Relaxed structures from a DFT study of interstitial O in amorphous InGaZnO4 of low density (5.24 g/cm³)

They can include metastable forms and reference structures, such as a clean host or a free molecule. Learned potentials proposed many of the starting structures, and made any amorphous part.

A periodic cell (Ga24In24O97Zn24), relaxed in r2SCAN:
169
Lattice="13.3354 0 0 0 13.3354 0 0 0 13.3354" pbc="T T T"
Ga 11.114 1.207 0.112
O 13.241 5.051 0.095
O 6.187 8.923 0.158
In 12.856 9.623 0.261
O 9.356 1.792 0.391
O 6.728 0.466 0.523
O 4.648 3.287 0.5
Ga 9.025 3.589 0.571
Ga 5.605 4.879 0.592
In 1.088 6.625 0.597
O 3.104 6.928 0.637
Zn 7.356 7.358 0.561
O 4.423 11.298 0.558
Zn 0.154 3.351 0.864
O 10.897 9.881 0.893
Zn 5.031 13.033 0.876
O 7.234 3.929 1.016
Zn 6.146 2.231 1.096
Ga 2.024 0.862 1.321
O 1.799 2.665 1.488
O 8.829 12.31 1.538
O 11.55 0.178 1.624
O 0.099 8.153 1.639
In 5.593 10.036 1.771
O 3.699 0.514 1.983
In 10.759 11.591 2.013
O 12.135 2.857 2.212
In 3.413 3.727 2.178
O 9.604 4.314 2.186
O 4.915 5.273 2.298
O 7.727 6.747 2.348
O 12.914 10.756 2.449
O 4.019 8.882 2.481
O 0.784 0.311 2.639
O 1.995 5.387 2.643
In 7.536 0.026 2.72
Zn 7.792 4.861 2.791
In 3.654 6.846 2.75
Ga 12.49 1.193 2.851
O 5.912 11.931 2.947
O 6.296 1.642 2.996
O 2.468 11.408 3.041
Ga 11.131 4.141 3.148
Ga 13.19 9.029 3.232
O 12.381 5.53 3.332
O 6.877 9.348 3.314
Ga 0.745 11.912 3.287
Ga 2.974 9.74 3.698
In 4.059 12.647 3.803
Ga 0.722 4.921 3.885
Ga 7.576 7.74 3.87
O 4.027 3.101 4.141
O 10.418 11.368 4.052
O 1.435 8.909 4.168
Ga 5.833 2.706 4.405
O 0.786 3.165 4.449
O 6.967 4.127 4.374
O 11.992 8.527 4.481
O 11.99 1.023 4.588
O 8.154 0.19 4.8
O 3.517 7.232 4.849
O 4.185 10.543 4.83
In 6.51 10.725 4.798
O 10.948 3.67 4.878
Zn 12.138 6.641 4.923
O 9.039 8.241 4.894
Zn 10.434 9.605 4.889
O 2.911 0.349 5.141
O 0.263 11.876 5.078
O 6.58 6.817 5.195
In 2.493 2.33 5.285
Ga 9.474 12.333 5.304
Zn 12.477 2.702 5.513
O 0.698 5.859 5.515
Zn 1.762 7.566 5.622
Ga 7.261 5.185 5.834
O 9.044 5.495 5.83
O 5.591 12.396 5.803
Ga 12.401 13.081 5.806
O 8.303 11.046 5.87
O 6.095 1.99 6.109
Zn 1.72 12.636 6.196
Ga 6.859 0.293 6.273
In 4.96 7.709 6.268
Ga 9.429 7.186 6.364
Zn 10.592 4.5 6.57
O 6.202 9.502 6.561
O 10.782 12.686 6.571
O 11.227 6.758 6.656
In 4.411 10.79 6.923
O 0.298 0.456 7.001
O 10.408 9.571 7.013
Zn 0.788 4.58 7.063
O 1.909 2.874 7.166
O 0.892 8.26 7.206
O 12.422 3.559 7.282
O 3.641 8.892 7.487
In 8.178 9.733 7.463
O 7.035 4.544 7.561
In 12.143 8.419 7.615
O 2.513 11.629 7.582
O 8.368 7.695 7.79
Zn 11.113 11.249 7.81
O 5.119 6.473 7.931
O 7.678 13.286 7.896
Zn 1.387 10.087 7.99
In 5.825 2.764 8.12
Ga 1.017 1.616 8.235
O 4.991 0.797 8.308
O 9.993 3.779 8.28
O 12.783 10.373 8.352
O 1.615 5.305 8.655
Ga 8.372 4.226 8.915
Ga 11.66 3.109 9.016
Zn 3.768 5.469 9.027
In 6.851 6.812 8.961
O 4.831 11.115 8.957
In 1.447 7.356 9.11
In 8.857 1.118 9.158
O 4.415 3.71 9.238
O 8.023 10.631 9.341
In 3.365 12.631 9.319
O 2.313 1.008 9.402
O 7.525 2.651 9.385
O 12.715 7.544 9.449
O 10.782 1.499 9.551
O 13.288 2.193 9.6
In 4.15 8.839 9.576
In 6.527 12.219 9.603
O 1.959 9.398 9.74
O 10.79 11.812 9.652
O 5.162 0.532 9.796
O 8.159 5.652 10.031
Zn 3.182 2.611 10.106
Zn 0.778 4.243 10.071
O 3.261 6.976 10.085
O 6.164 8.402 10.087
O 12.19 4.482 10.192
Zn 12.493 10.768 10.269
Ga 9.24 11.484 10.476
Zn 11.667 0.136 10.586
O 8.239 13.108 10.707
O 13.322 12.458 10.79
Ga 12.289 7.756 11.193
O 1.894 3.316 11.305
O 3.034 12.011 11.301
O 6.02 11.277 11.473
Zn 0.641 1.897 11.624
Zn 9.152 6.25 11.603
In 7.107 9.462 11.624
O 11.739 9.513 11.586
Zn 1.886 9.195 11.679
O 3.86 9.191 11.78
O 11.055 6.681 11.91
Ga 1.325 12.26 12.027
O 8.798 10.789 12.102
Ga 4.333 10.958 12.115
In 11.65 4.644 12.16
O 0.536 7.856 12.221
O 10.623 13.206 12.273
O 9.599 4.476 12.44
O 8.534 7.965 12.366
O 12.329 2.428 12.722
Zn 9.96 9.276 12.691
O 1.125 10.625 12.824
O 5.948 6.301 12.912
Zn 4.516 7.657 12.86
In 8.551 13.131 12.908
O 1.371 0.504 12.959

A periodic cell (Ga24In24O97Zn24), relaxed in HSE06:
169
Lattice="13.3354 0 0 0 13.3354 0 0 0 13.3354" pbc="T T T"
Ga 11.112 1.219 0.114
O 13.243 5.057 0.098
O 6.186 8.924 0.185
In 12.84 9.654 0.258
O 9.358 1.82 0.379
O 6.714 0.485 0.508
O 4.646 3.297 0.532
O 4.456 11.29 0.55
Ga 9.028 3.611 0.576
Ga 5.595 4.885 0.615
In 1.07 6.646 0.563
Zn 7.35 7.353 0.577
O 3.069 6.949 0.672
Zn 0.155 3.36 0.879
O 10.89 9.921 0.875
Zn 5.025 13.038 0.857
O 7.238 3.95 1.016
Zn 6.161 2.25 1.101
Ga 2.024 0.872 1.315
O 1.808 2.671 1.497
O 8.807 12.35 1.527
O 11.528 0.179 1.623
O 0.064 8.157 1.595
In 5.588 10.033 1.788
O 3.691 0.494 1.973
In 10.721 11.607 2
O 12.14 2.848 2.223
In 3.411 3.735 2.201
O 9.61 4.313 2.193
O 4.893 5.29 2.306
O 7.732 6.758 2.37
O 12.915 10.751 2.434
O 4.036 8.873 2.508
O 0.77 0.297 2.604
In 7.516 0.023 2.732
O 2.01 5.373 2.686
Ga 12.483 1.179 2.845
Zn 7.804 4.87 2.801
In 3.633 6.847 2.774
O 6.318 1.655 2.997
O 2.462 11.392 3.026
O 5.899 11.937 2.961
Ga 11.13 4.125 3.159
Ga 13.191 9.023 3.198
O 6.872 9.363 3.331
Ga 0.744 11.905 3.265
O 12.379 5.504 3.358
Ga 2.974 9.737 3.702
In 4.033 12.636 3.781
Ga 0.725 4.917 3.906
Ga 7.574 7.754 3.885
O 10.392 11.357 4.022
O 4.035 3.088 4.147
O 1.441 8.873 4.12
Ga 5.844 2.704 4.413
O 6.966 4.132 4.38
O 11.993 8.523 4.438
O 0.8 3.169 4.477
O 12.009 1.008 4.583
O 8.153 0.178 4.797
O 4.156 10.57 4.84
In 6.5 10.735 4.808
O 10.926 3.635 4.877
Zn 12.144 6.653 4.925
O 3.53 7.246 4.868
O 9.04 8.239 4.903
Zn 10.444 9.594 4.875
O 2.915 0.353 5.118
O 0.281 11.877 5.057
O 6.59 6.818 5.206
In 2.505 2.328 5.291
Ga 9.477 12.323 5.29
Zn 12.474 2.695 5.508
O 0.699 5.864 5.523
Zn 1.759 7.57 5.617
Ga 7.269 5.185 5.838
O 5.606 12.378 5.835
Ga 12.419 13.069 5.798
O 9.049 5.506 5.86
O 8.299 11.049 5.859
O 6.096 1.979 6.11
Zn 1.738 12.633 6.186
Ga 6.865 0.287 6.28
In 4.976 7.699 6.282
Ga 9.441 7.197 6.376
O 6.204 9.499 6.544
O 10.801 12.656 6.54
Zn 10.566 4.458 6.569
O 11.236 6.791 6.657
In 4.414 10.776 6.929
O 0.308 0.434 6.998
O 10.419 9.573 7.006
Zn 0.781 4.569 7.065
O 1.902 2.855 7.159
O 0.894 8.28 7.203
O 12.411 3.549 7.282
In 8.182 9.743 7.438
O 7.047 4.5 7.54
O 3.681 8.88 7.504
In 12.149 8.427 7.626
O 2.521 11.623 7.579
O 8.376 7.722 7.794
Zn 11.104 11.249 7.82
O 5.179 6.467 7.935
O 7.678 13.32 7.91
Zn 1.373 10.102 8.011
In 5.84 2.76 8.12
Ga 1.016 1.599 8.231
O 5.006 0.812 8.339
O 9.988 3.779 8.298
O 12.772 10.37 8.369
O 1.612 5.315 8.644
Ga 8.363 4.233 8.911
O 4.827 11.122 8.95
Ga 11.656 3.096 9.017
Zn 3.798 5.469 9.014
In 6.877 6.861 8.981
In 1.459 7.36 9.086
In 8.831 1.132 9.191
O 4.415 3.699 9.209
O 8.022 10.672 9.285
In 3.366 12.618 9.319
O 2.322 0.989 9.383
O 7.52 2.668 9.41
O 12.736 7.549 9.44
O 10.759 1.493 9.542
O 13.281 2.17 9.586
In 4.155 8.835 9.586
In 6.52 12.208 9.601
O 1.974 9.388 9.735
O 10.773 11.8 9.665
O 5.16 0.514 9.785
O 8.162 5.667 10.015
O 3.267 6.978 10.05
Zn 3.198 2.592 10.095
Zn 0.785 4.243 10.054
O 6.168 8.423 10.106
O 12.197 4.448 10.207
Zn 12.475 10.778 10.282
Ga 9.211 11.482 10.467
Zn 11.637 0.13 10.587
O 8.223 13.107 10.724
O 13.303 12.464 10.814
Ga 12.307 7.753 11.182
O 1.902 3.308 11.277
O 3.029 11.993 11.296
O 6.014 11.254 11.456
Zn 0.646 1.902 11.618
Zn 9.163 6.251 11.597
O 11.755 9.498 11.598
Zn 1.883 9.201 11.672
In 7.095 9.449 11.664
O 3.858 9.184 11.786
O 11.071 6.675 11.878
Ga 1.324 12.263 12.025
O 8.787 10.746 12.066
Ga 4.334 10.948 12.112
In 11.662 4.653 12.159
O 0.557 7.836 12.186
O 10.595 13.229 12.28
O 8.529 7.948 12.386
O 9.624 4.492 12.457
O 12.338 2.426 12.734
Zn 9.96 9.268 12.682
O 1.107 10.627 12.813
O 5.926 6.305 12.937
Zn 4.494 7.655 12.892
In 8.54 13.192 12.911
O 1.396 0.506 12.95

A periodic cell (Ga24In24O97Zn24, charge -1, net moment 1 μB), relaxed in r2SCAN:
169
Lattice="13.3354 0 0 0 13.3354 0 0 0 13.3354" pbc="T T T"
O 13.234 5.111 0.014
Ga 11.094 1.213 0.112
O 6.154 9.007 0.15
O 9.361 1.808 0.402
In 12.771 9.589 0.401
O 6.729 0.484 0.545
O 4.614 3.371 0.495
Ga 8.985 3.586 0.621
Ga 5.642 4.91 0.646
Zn 7.354 7.47 0.588
O 4.528 11.54 0.606
In 1.054 6.656 0.701
O 3.075 6.963 0.684
Zn 0.01 3.462 0.904
O 10.836 9.96 0.978
Ga 1.929 1.026 1.136
Zn 6.003 2.183 1.142
O 7.189 3.862 1.109
O 3.685 0.694 1.403
O 1.724 2.812 1.374
O 8.821 12.311 1.504
O 11.594 0.162 1.59
O 0.027 8.128 1.786
In 5.624 10.161 1.793
In 3.355 3.837 2.141
O 12.097 2.84 2.249
In 10.69 11.646 2.168
O 9.553 4.281 2.261
O 4.887 5.338 2.312
O 7.695 6.764 2.354
O 4.04 8.961 2.477
O 13.016 10.779 2.464
O 0.875 0.349 2.554
O 1.904 5.454 2.629
In 7.433 13.274 2.675
Ga 12.527 1.161 2.831
Zn 7.751 4.887 2.844
In 3.652 6.927 2.782
O 5.907 1.432 3.061
O 5.855 11.868 3.109
Ga 11.069 4.086 3.225
O 2.691 11.511 3.168
Ga 0.91 11.938 3.204
In 4.169 13.107 3.212
O 12.301 5.5 3.358
Ga 13.253 9.113 3.36
O 6.915 9.405 3.358
Ga 3.137 9.827 3.822
Ga 0.664 4.914 3.883
Ga 7.575 7.778 3.877
O 3.966 3.175 4.075
O 1.55 8.971 4.204
O 10.414 11.513 4.193
Ga 5.74 2.663 4.443
O 6.894 4.078 4.385
O 0.779 3.166 4.453
O 12.105 0.956 4.572
O 12.029 8.643 4.611
O 7.997 0.053 4.656
O 9.119 8.194 4.824
O 3.114 0.41 4.892
O 10.959 3.565 4.944
Zn 12.094 6.724 4.863
O 3.51 7.06 4.886
In 6.533 10.737 4.93
Zn 10.328 9.736 4.98
O 0.443 11.857 4.989
O 4.373 9.991 5.134
In 2.506 2.322 5.24
O 6.568 6.852 5.209
O 0.655 5.839 5.506
Zn 12.505 2.6 5.554
Zn 1.766 7.499 5.557
Ga 9.358 12.517 5.577
O 9.011 5.461 5.702
Ga 7.212 5.188 5.826
Ga 12.559 12.99 5.769
O 8.435 10.905 5.913
Zn 1.991 12.639 5.965
O 5.658 12.26 6.106
O 5.959 2.012 6.162
Ga 9.397 7.143 6.306
In 4.908 7.815 6.258
Zn 10.591 4.547 6.526
Ga 6.737 0.317 6.578
O 11.202 6.678 6.623
O 10.995 12.62 6.589
O 0.556 0.498 6.83
O 6.258 9.455 6.812
Zn 0.861 4.518 6.996
O 2.072 2.883 7.148
O 10.411 9.477 7.102
In 4.505 10.794 7.132
O 8.511 0.156 7.166
O 0.869 8.113 7.186
O 12.54 3.457 7.305
O 2.426 11.479 7.392
O 7.095 4.58 7.593
In 12.108 8.326 7.631
In 8.21 9.67 7.586
O 3.597 8.879 7.65
O 8.373 7.583 7.766
Zn 1.391 9.906 7.781
Zn 11.142 11.185 7.806
O 5.047 6.403 7.882
Ga 1.341 1.504 8.174
In 5.933 2.768 8.221
O 10.135 4 8.313
O 12.801 10.278 8.348
O 6.143 0.65 8.425
O 1.682 5.24 8.614
Ga 8.478 4.309 8.946
In 6.79 6.784 8.902
In 8.859 1.049 8.985
Ga 11.697 3.089 8.957
Zn 3.787 5.334 9.015
O 2.675 0.689 9.145
In 1.47 7.294 9.068
O 4.607 11.247 9.194
O 4.39 3.51 9.331
O 10.852 1.491 9.449
O 7.736 2.711 9.414
O 12.787 7.551 9.499
O 8.072 10.27 9.549
In 2.624 11.975 9.466
O 0.235 2.091 9.565
O 10.711 11.774 9.647
In 4.126 8.834 9.692
O 1.97 9.715 9.778
Zn 0.928 4.081 9.927
O 8.118 5.702 10.068
O 3.197 6.947 10.083
In 5.895 12.793 10.108
O 12.361 4.288 10.233
O 6.072 8.269 10.18
Zn 12.433 10.693 10.239
Zn 3.664 1.98 10.403
Ga 9.079 11.509 10.405
Zn 11.604 0.05 10.513
O 8.109 13.133 10.571
O 0.035 12.389 10.678
O 1.995 2.945 11.105
Ga 12.273 7.784 11.233
O 4.834 0.764 11.374
In 7.114 9.508 11.52
O 5.921 11.26 11.549
O 2.887 11.947 11.533
Zn 0.433 1.833 11.568
Zn 9.083 6.324 11.639
O 11.689 9.523 11.629
Zn 1.785 9.239 11.708
O 11.024 6.632 11.758
O 3.751 9.157 11.879
In 11.605 4.646 12.11
O 8.74 10.962 12.139
Ga 1.154 12.218 12.152
O 10.613 13.278 12.208
O 0.476 7.904 12.317
Ga 4.26 10.888 12.281
O 8.545 8.072 12.4
O 9.566 4.549 12.532
O 12.273 2.485 12.718
Zn 9.897 9.476 12.729
O 1.087 0.536 12.913
In 8.535 13.132 12.896
O 5.981 6.338 12.972
Zn 4.541 7.689 12.969
O 1.004 10.607 12.95
Zn 4.866 0.063 13.195

A periodic cell (Ga24In24O97Zn24, charge -1, net moment 1 μB), relaxed in HSE06:
169
Lattice="13.3354 0 0 0 13.3354 0 0 0 13.3354" pbc="T T T"
O 13.238 5.108 0.02
Ga 11.072 1.225 0.125
O 6.152 9.014 0.159
O 9.351 1.828 0.416
In 12.765 9.612 0.398
O 6.731 0.493 0.535
O 4.618 3.376 0.526
Ga 8.989 3.603 0.627
Zn 7.346 7.473 0.592
O 4.537 11.519 0.585
Ga 5.638 4.915 0.669
In 1.042 6.669 0.674
O 3.049 6.978 0.705
Zn 0.025 3.457 0.913
O 10.84 9.995 0.965
Ga 1.938 1.023 1.141
O 7.196 3.882 1.116
Zn 6.025 2.196 1.154
O 3.684 0.667 1.416
O 1.742 2.807 1.386
O 8.799 12.322 1.497
O 11.564 0.165 1.6
O 0.011 8.131 1.748
In 5.612 10.157 1.797
In 3.357 3.842 2.161
In 10.653 11.656 2.159
O 12.116 2.836 2.266
O 9.571 4.289 2.262
O 4.864 5.354 2.318
O 7.7 6.775 2.365
O 0.857 0.335 2.529
O 4.047 8.953 2.488
O 13.037 10.77 2.453
O 1.915 5.447 2.647
In 7.421 13.27 2.677
Ga 12.519 1.148 2.831
In 3.633 6.929 2.796
Zn 7.776 4.896 2.853
O 5.922 1.434 3.062
O 5.845 11.872 3.102
Ga 11.082 4.082 3.227
O 2.689 11.507 3.163
Ga 0.912 11.935 3.199
In 4.16 13.096 3.22
Ga 13.261 9.106 3.33
O 12.311 5.489 3.374
O 6.903 9.414 3.363
Ga 3.138 9.826 3.82
Ga 0.676 4.923 3.899
Ga 7.569 7.79 3.882
O 3.979 3.165 4.08
O 1.554 8.953 4.171
O 10.389 11.493 4.168
Ga 5.758 2.658 4.445
O 6.901 4.08 4.387
O 0.803 3.19 4.496
O 8.019 0.054 4.631
O 12.129 0.956 4.577
O 12.034 8.635 4.569
O 9.11 8.201 4.829
O 3.099 0.411 4.882
O 10.953 3.562 4.941
Zn 12.102 6.729 4.869
O 3.521 7.085 4.897
In 6.525 10.738 4.93
Zn 10.349 9.721 4.962
O 0.445 11.868 4.981
O 4.363 10.023 5.129
In 2.526 2.323 5.246
O 6.573 6.847 5.211
O 0.664 5.857 5.511
Zn 12.502 2.609 5.551
Zn 1.768 7.52 5.564
Ga 9.352 12.508 5.561
O 9.014 5.479 5.707
Ga 7.222 5.188 5.824
Ga 12.565 12.992 5.775
O 8.417 10.917 5.922
Zn 1.988 12.634 5.977
O 5.67 12.25 6.116
O 5.96 2.004 6.162
Ga 9.402 7.158 6.309
In 4.928 7.793 6.271
Zn 10.57 4.538 6.52
Ga 6.73 0.312 6.595
O 11.203 6.7 6.625
O 10.994 12.591 6.56
O 6.265 9.443 6.78
O 0.549 0.462 6.864
Zn 0.863 4.5 6.983
O 2.07 2.855 7.144
O 10.414 9.468 7.094
In 4.514 10.77 7.125
O 8.508 0.174 7.156
O 0.865 8.141 7.198
O 12.542 3.448 7.315
O 2.441 11.465 7.398
O 7.107 4.554 7.574
In 8.204 9.673 7.571
In 12.1 8.326 7.652
O 3.649 8.86 7.656
O 8.368 7.596 7.761
Zn 1.348 9.939 7.827
Zn 11.123 11.182 7.809
O 5.085 6.393 7.897
Ga 1.329 1.493 8.185
In 5.951 2.769 8.208
O 10.128 4.001 8.309
O 6.147 0.661 8.431
O 12.77 10.271 8.38
O 1.678 5.237 8.6
Ga 8.473 4.309 8.937
In 6.808 6.807 8.917
In 8.845 1.053 8.973
Ga 11.681 3.085 8.952
Zn 3.797 5.324 9.006
In 1.465 7.281 9.045
O 2.669 0.684 9.15
O 4.649 11.273 9.162
O 4.412 3.5 9.315
O 10.829 1.492 9.431
O 7.738 2.713 9.408
In 2.697 11.982 9.447
O 12.795 7.544 9.495
O 8.073 10.251 9.533
O 0.258 2.096 9.584
O 10.679 11.772 9.648
In 4.12 8.797 9.692
O 2.001 9.708 9.765
Zn 0.889 4.085 9.897
O 8.124 5.705 10.054
O 3.179 6.933 10.062
In 5.909 12.796 10.106
O 12.333 4.262 10.249
O 6.068 8.271 10.185
Zn 12.393 10.72 10.265
Zn 3.701 1.968 10.376
Ga 9.046 11.503 10.394
Zn 11.548 0.057 10.521
O 8.099 13.132 10.551
O 13.307 12.412 10.726
O 1.998 2.962 11.098
Ga 12.282 7.782 11.229
O 4.833 0.735 11.369
In 7.106 9.501 11.526
O 5.916 11.242 11.524
O 2.875 11.913 11.508
Zn 0.422 1.818 11.575
Zn 9.1 6.328 11.629
O 11.686 9.508 11.64
O 11.04 6.623 11.741
Zn 1.787 9.249 11.695
O 3.754 9.146 11.869
In 11.612 4.649 12.122
O 8.722 10.963 12.127
Ga 1.152 12.222 12.135
O 10.567 13.304 12.22
O 0.488 7.896 12.291
Ga 4.264 10.875 12.263
O 8.54 8.074 12.398
O 9.585 4.56 12.547
O 12.272 2.476 12.739
Zn 9.889 9.486 12.726
O 1.132 0.536 12.902
O 0.983 10.61 12.924
In 8.523 13.138 12.899
O 5.964 6.338 12.993
Zn 4.525 7.688 12.989
Zn 4.874 0.05 13.204

A periodic cell (Ga24In24O97Zn24, charge -2), relaxed in r2SCAN:
169
Lattice="13.3354 0 0 0 13.3354 0 0 0 13.3354" pbc="T T T"
Ga 11.118 1.204 0.079
O 13.179 5.108 0.057
O 6.146 9.007 0.152
O 9.377 1.792 0.402
In 12.766 9.565 0.405
O 6.726 0.47 0.534
O 4.62 3.361 0.509
O 4.469 11.511 0.529
Ga 8.987 3.569 0.605
Zn 7.346 7.479 0.599
Ga 5.644 4.899 0.664
In 1.03 6.632 0.707
O 3.047 6.993 0.704
Zn 0.041 3.417 0.84
O 10.835 9.952 0.993
Ga 1.954 1 1.105
Zn 5.995 2.165 1.144
O 7.192 3.848 1.114
O 3.709 0.682 1.414
O 1.722 2.774 1.406
O 8.832 12.307 1.505
O 11.62 0.153 1.563
O 0.039 8.126 1.806
In 5.583 10.171 1.769
In 3.343 3.825 2.139
O 12.097 2.833 2.207
O 9.558 4.287 2.233
In 10.712 11.654 2.162
O 4.865 5.338 2.318
O 7.69 6.767 2.364
O 0.894 0.337 2.536
O 4.039 8.96 2.506
O 13.027 10.78 2.467
O 1.903 5.447 2.627
In 7.434 13.269 2.66
Ga 12.551 1.167 2.8
Zn 7.772 4.886 2.84
In 3.628 6.926 2.797
O 5.916 1.432 3.07
O 5.845 11.87 3.076
Ga 11.078 4.077 3.191
O 2.71 11.509 3.168
Ga 0.929 11.936 3.199
In 4.171 13.123 3.243
O 12.293 5.501 3.342
O 6.899 9.412 3.35
Ga 13.265 9.119 3.37
Ga 0.651 4.907 3.869
Ga 7.566 7.791 3.882
Ga 3.14 9.83 3.851
O 3.948 3.151 4.074
O 1.554 8.974 4.228
O 10.424 11.512 4.183
Ga 5.73 2.677 4.442
O 0.751 3.148 4.394
O 6.887 4.093 4.377
O 12.098 0.942 4.533
O 8.007 0.037 4.636
O 12.029 8.647 4.606
Zn 12.096 6.725 4.848
O 9.117 8.2 4.823
O 3.12 0.401 4.924
O 10.93 3.553 4.905
O 3.507 7.083 4.908
In 6.548 10.75 4.921
Zn 10.337 9.739 4.983
O 0.471 11.853 4.987
In 2.458 2.307 5.229
O 6.566 6.86 5.219
O 4.372 10.02 5.162
Zn 12.484 2.598 5.515
O 0.643 5.85 5.479
Zn 1.76 7.505 5.603
Ga 9.389 12.52 5.567
O 9.029 5.455 5.691
Ga 12.589 13.005 5.745
Ga 7.231 5.196 5.819
O 8.455 10.914 5.908
Zn 2.002 12.616 6.002
O 5.685 12.288 6.085
O 5.988 2.032 6.157
Ga 9.417 7.136 6.297
In 4.913 7.842 6.271
Ga 6.79 0.337 6.535
Zn 10.622 4.521 6.527
O 11.217 6.686 6.609
O 11.038 12.608 6.572
O 0.591 0.553 6.759
O 6.29 9.472 6.794
Zn 0.798 4.564 7.006
O 8.566 0.185 7.115
O 2.027 2.961 7.098
O 10.436 9.488 7.096
O 12.493 3.478 7.25
O 0.894 8.084 7.245
In 4.556 10.819 7.165
O 2.421 11.488 7.472
O 7.098 4.636 7.603
In 12.134 8.329 7.63
In 8.242 9.674 7.581
O 3.653 8.945 7.688
O 8.388 7.586 7.751
Zn 11.185 11.19 7.805
O 4.997 6.482 7.947
Zn 1.456 9.868 7.926
Ga 1.247 1.622 8.148
In 5.951 2.79 8.221
O 10.161 4.011 8.324
O 6.298 0.695 8.423
O 12.823 10.267 8.383
O 1.619 5.213 8.628
In 6.809 6.765 8.879
In 8.798 1.071 8.966
Ga 11.748 3.048 8.969
Ga 8.518 4.329 8.962
Zn 3.749 5.275 9.045
O 2.675 0.931 9.089
O 4.685 11.494 9.125
In 1.374 7.211 9.198
O 4.437 3.523 9.343
O 7.729 2.764 9.441
In 2.787 12.287 9.391
O 10.756 1.515 9.465
O 0.061 2.009 9.494
O 12.665 7.496 9.511
O 8.09 10.263 9.547
O 10.704 11.782 9.632
In 4.078 8.562 9.704
O 1.908 9.277 9.802
Zn 1.002 4.062 10.056
O 8.139 5.726 10.072
In 5.953 12.876 10.137
O 12.391 4.308 10.223
O 3.16 6.747 10.187
O 6.08 8.245 10.171
Zn 12.389 10.698 10.257
Ga 9.087 11.513 10.407
Zn 11.608 0.106 10.47
Zn 3.593 2.15 10.549
O 8.116 13.143 10.591
O 13.317 12.383 10.678
O 2.034 3.056 11.268
Ga 12.219 7.778 11.25
O 4.749 0.746 11.373
O 2.811 11.796 11.387
Zn 0.544 1.876 11.518
In 7.106 9.504 11.502
O 5.92 11.255 11.512
O 11.656 9.522 11.645
Zn 9.078 6.318 11.662
Zn 1.784 9.198 11.748
O 11 6.626 11.84
O 3.764 9.107 11.857
In 11.606 4.623 12.085
O 8.732 10.962 12.138
Ga 1.129 12.184 12.104
Ga 4.253 10.86 12.188
O 10.617 13.263 12.191
O 0.424 7.886 12.344
O 8.53 8.076 12.409
O 9.555 4.513 12.503
O 12.298 2.46 12.687
Zn 9.88 9.48 12.748
O 1.152 0.498 12.873
O 0.998 10.588 12.948
In 8.559 13.133 12.899
O 5.979 6.331 12.995
Zn 4.532 7.666 12.986
Zn 4.857 0.034 13.192
